Relaxed structures: P-3m1 PtSe2(0001) on P63/mmc Be(0001)

7 cells of PtSe2(0001) on 19 of Be(0001), with [5-4-10] along [7-810]; the film is strained by −0.1% and −0.1% in the plane and +0.1% along its normal. The learned potential PET-MAD placed the film on the substrate, for up to three pairs of terminations. DFT then relaxed up to 6 Å on each side of the interface, with the rest of the substrate held and the rest of the film rigid, and the same atoms of each slab alone.

The interface (114 Be, 21 Pt and 42 Se atoms), relaxed in r2SCAN+rVV10:
177
Lattice="-1.1307 -9.7922 0 7.9149 -5.8753 0 0 0 38.4" pbc="T T F"
Be 6.783 -14.361 6.97
Be 3.391 -12.403 6.97
Be 5.653 -12.403 6.97
Be -0.001 -10.444 6.97
Be 2.261 -10.444 6.97
Be 4.522 -10.444 6.97
Be 6.783 -10.444 6.97
Be 1.13 -8.486 6.97
Be 3.391 -8.486 6.97
Be 5.653 -8.486 6.97
Be -0.001 -6.527 6.97
Be 2.261 -6.527 6.97
Be 4.522 -6.527 6.97
Be 6.783 -6.527 6.97
Be 1.13 -4.569 6.97
Be 3.391 -4.569 6.97
Be 5.653 -4.569 6.97
Be -0.001 -2.611 6.97
Be 2.261 -2.611 6.97
Be 4.523 -13.053 8.801
Be 6.784 -13.053 8.801
Be 1.131 -11.095 8.801
Be 3.392 -11.095 8.801
Be 5.654 -11.095 8.801
Be 0 -9.136 8.801
Be 2.261 -9.136 8.801
Be 4.523 -9.136 8.801
Be 6.784 -9.136 8.801
Be 1.131 -7.178 8.801
Be 3.392 -7.178 8.801
Be 5.654 -7.178 8.801
Be 0 -5.219 8.801
Be 2.261 -5.219 8.801
Be 4.523 -5.219 8.801
Be 6.784 -5.219 8.801
Be 1.131 -3.261 8.801
Be 3.392 -3.261 8.801
Be 0 -1.302 8.801
Be 6.787 -14.36 10.586
Be 3.395 -12.402 10.586
Be 5.656 -12.402 10.586
Be 0.003 -10.443 10.586
Be 2.264 -10.443 10.586
Be 4.526 -10.443 10.586
Be 6.787 -10.443 10.586
Be 1.134 -8.485 10.586
Be 3.395 -8.485 10.586
Be 5.656 -8.485 10.586
Be 0.003 -6.527 10.586
Be 2.264 -6.527 10.586
Be 4.526 -6.527 10.586
Be 6.787 -6.527 10.586
Be 1.134 -4.568 10.586
Be 3.395 -4.568 10.586
Be 5.656 -4.568 10.586
Be 0.003 -2.61 10.586
Be 2.264 -2.61 10.586
Be 4.529 -13.052 12.357
Be 6.791 -13.048 12.376
Be 1.134 -11.093 12.383
Be 3.397 -11.092 12.376
Be 5.659 -11.09 12.402
Be 0.007 -9.133 12.374
Be 2.267 -9.133 12.4
Be 4.53 -9.135 12.369
Be 6.791 -9.13 12.393
Be 1.136 -7.177 12.397
Be 3.398 -7.17 12.402
Be 5.661 -7.176 12.38
Be 0.006 -5.213 12.381
Be 2.264 -5.217 12.378
Be 4.53 -5.219 12.371
Be 6.792 -5.213 12.404
Be 1.136 -3.26 12.388
Be 3.397 -3.256 12.403
Be 0.008 -1.298 12.387
Be 6.787 -14.359 14.177
Be 3.396 -12.413 14.162
Be 5.649 -12.408 14.155
Be 4.52 -10.451 14.177
Be 0.008 -10.444 14.18
Be 2.261 -10.447 14.189
Be 6.782 -10.446 14.181
Be 1.125 -8.498 14.182
Be 3.405 -8.491 14.187
Be 5.656 -8.485 14.17
Be 0.007 -6.521 14.196
Be 2.266 -6.52 14.187
Be 4.53 -6.537 14.183
Be 6.786 -6.533 14.175
Be 1.128 -4.575 14.175
Be 3.401 -4.574 14.181
Be 5.66 -4.564 14.164
Be 0.005 -2.613 14.212
Be 2.262 -2.615 14.176
Be 4.522 -13.057 15.891
Be 6.765 -13.043 15.931
Be 3.382 -11.114 15.94
Be 4.527 -9.155 15.923
Be -0.008 -9.131 15.942
Be 2.267 -5.222 15.94
Be 4.537 -5.226 15.927
Be 1.13 -11.117 15.977
Be 2.265 -9.139 16.029
Be 6.762 -9.142 16.013
Be 1.13 -7.189 16.031
Be 3.396 -7.172 16.042
Be 5.664 -7.177 15.971
Be -0.012 -5.211 15.979
Be 1.142 -3.276 16.005
Be 0 -1.284 16.001
Be 5.639 -11.105 16.099
Be 6.784 -5.207 16.101
Be 3.4 -3.267 16.099
Se 1.584 -9.828 18.226
Se 0.803 -6.223 18.225
Se -0.028 -2.572 18.184
Se 4.307 -7.34 18.251
Se 5.915 -14.615 18.361
Se 5.164 -10.998 18.361
Se 3.534 -3.662 18.369
Pt 7.245 -10.517 19.647
Pt 3.694 -9.394 19.621
Pt 0.124 -8.275 19.616
Pt 6.422 -6.868 19.648
Pt 2.881 -5.74 19.626
Pt 4.493 -13.027 19.693
Pt 2.078 -2.112 19.651
Se 5.799 -8.93 20.926
Se 2.227 -7.806 20.893
Se 1.417 -4.155 20.933
Se 0.608 -0.54 20.926
Se 6.615 -12.568 20.965
Se 3.032 -11.419 20.971
Se 4.961 -5.301 20.974
Se 5.915 -14.599 23.524
Se 5.107 -10.962 23.524
Se 1.553 -9.843 23.524
Se 4.299 -7.325 23.524
Se 0.746 -6.205 23.524
Se 3.492 -3.687 23.524
Se -0.062 -2.568 23.524
Pt 4.462 -13.012 24.83
Pt 7.208 -10.494 24.83
Pt 3.654 -9.375 24.83
Pt 0.101 -8.255 24.83
Pt 6.4 -6.857 24.83
Pt 2.847 -5.737 24.83
Pt 2.039 -2.1 24.83
Se 6.563 -12.546 26.135
Se 3.009 -11.427 26.135
Se 5.755 -8.909 26.135
Se 2.201 -7.79 26.135
Se 4.947 -5.272 26.135
Se 1.394 -4.153 26.135
Se 0.586 -0.516 26.135
Se 5.909 -14.6 28.839
Se 5.101 -10.963 28.839
Se 1.548 -9.844 28.839
Se 4.294 -7.326 28.839
Se 0.74 -6.207 28.839
Se 3.486 -3.689 28.839
Se -0.068 -2.57 28.839
Pt 4.457 -13.015 30.129
Pt 7.204 -10.497 30.129
Pt 3.65 -9.378 30.129
Pt 0.096 -8.259 30.129
Pt 6.396 -6.86 30.129
Pt 2.842 -5.741 30.129
Pt 2.034 -2.104 30.129
Se 6.557 -12.549 31.436
Se 3.004 -11.43 31.436
Se 5.75 -8.912 31.436
Se 2.196 -7.793 31.436
Se 4.942 -5.275 31.436
Se 1.388 -4.155 31.436
Se 0.581 -0.518 31.436

The strained slab of P-3m1 PtSe2(0001) alone (21 Pt and 42 Se atoms), relaxed in r2SCAN+rVV10:
63
Lattice="-1.1307 -9.7922 0 7.9149 -5.8753 0 0 0 26.88" pbc="T T F"
Se 5.946 -14.602 6.832
Se 5.138 -10.964 6.832
Se 1.585 -9.844 6.831
Se 4.332 -7.328 6.831
Se 0.777 -6.208 6.833
Se 3.522 -3.69 6.832
Se -0.031 -2.572 6.831
Pt 4.493 -13.016 8.142
Pt 7.238 -10.498 8.142
Pt 3.685 -9.379 8.142
Pt 0.131 -8.26 8.142
Pt 6.431 -6.861 8.142
Pt 2.878 -5.742 8.141
Pt 2.069 -2.104 8.141
Se 6.591 -12.551 9.431
Se 3.038 -11.431 9.431
Se 5.784 -8.913 9.432
Se 2.23 -7.794 9.432
Se 4.977 -5.277 9.432
Se 1.423 -4.158 9.431
Se 0.615 -0.52 9.432
Se 5.948 -14.594 12.137
Se 5.14 -10.957 12.137
Se 1.587 -9.838 12.137
Se 4.333 -7.32 12.137
Se 0.779 -6.201 12.137
Se 3.525 -3.683 12.137
Se -0.029 -2.564 12.137
Pt 4.495 -13.007 13.443
Pt 7.241 -10.489 13.443
Pt 3.688 -9.37 13.443
Pt 0.134 -8.251 13.443
Pt 6.434 -6.852 13.443
Pt 2.88 -5.733 13.443
Pt 2.072 -2.096 13.443
Se 6.596 -12.541 14.748
Se 3.042 -11.422 14.748
Se 5.788 -8.904 14.748
Se 2.235 -7.785 14.748
Se 4.981 -5.267 14.748
Se 1.427 -4.148 14.748
Se 0.619 -0.511 14.748
Se 5.942 -14.596 17.452
Se 5.135 -10.959 17.452
Se 1.581 -9.839 17.452
Se 4.327 -7.321 17.452
Se 0.773 -6.202 17.452
Se 3.519 -3.684 17.452
Se -0.034 -2.565 17.452
Pt 4.491 -13.01 18.742
Pt 7.237 -10.492 18.742
Pt 3.683 -9.373 18.742
Pt 0.13 -8.254 18.742
Pt 6.429 -6.855 18.742
Pt 2.876 -5.736 18.742
Pt 2.068 -2.099 18.742
Se 6.591 -12.544 20.049
Se 3.037 -11.425 20.049
Se 5.783 -8.907 20.049
Se 2.229 -7.788 20.049
Se 4.976 -5.27 20.049
Se 1.422 -4.151 20.049
Se 0.614 -0.513 20.049
